Relaxed surfaces of SbAs (R3m)

Miller indices refer to the conventional cell with roughly a = 4.1 Å, c = 11.1 Å. A slab's termination, or an adsorbate's site, needn't be the most stable one. Unless it was free, the lattice is the bulk crystal's, which may come from another functional.

A (0001) slab (4 As and 4 Sb atoms), relaxed in r2SCAN with the first 4 atoms held:
8
Lattice="4.06 0 0 -2.03 3.5161 0 0 0 26.8964" pbc="T T F"
Sb 0 2.344 10.883
As 0 0 12.27
Sb 2.03 1.172 14.627
As 0 2.344 16.013
Sb 0 0 7.12
As 2.03 1.172 8.517
Sb 0 0 18.397
As 2.03 1.172 19.786
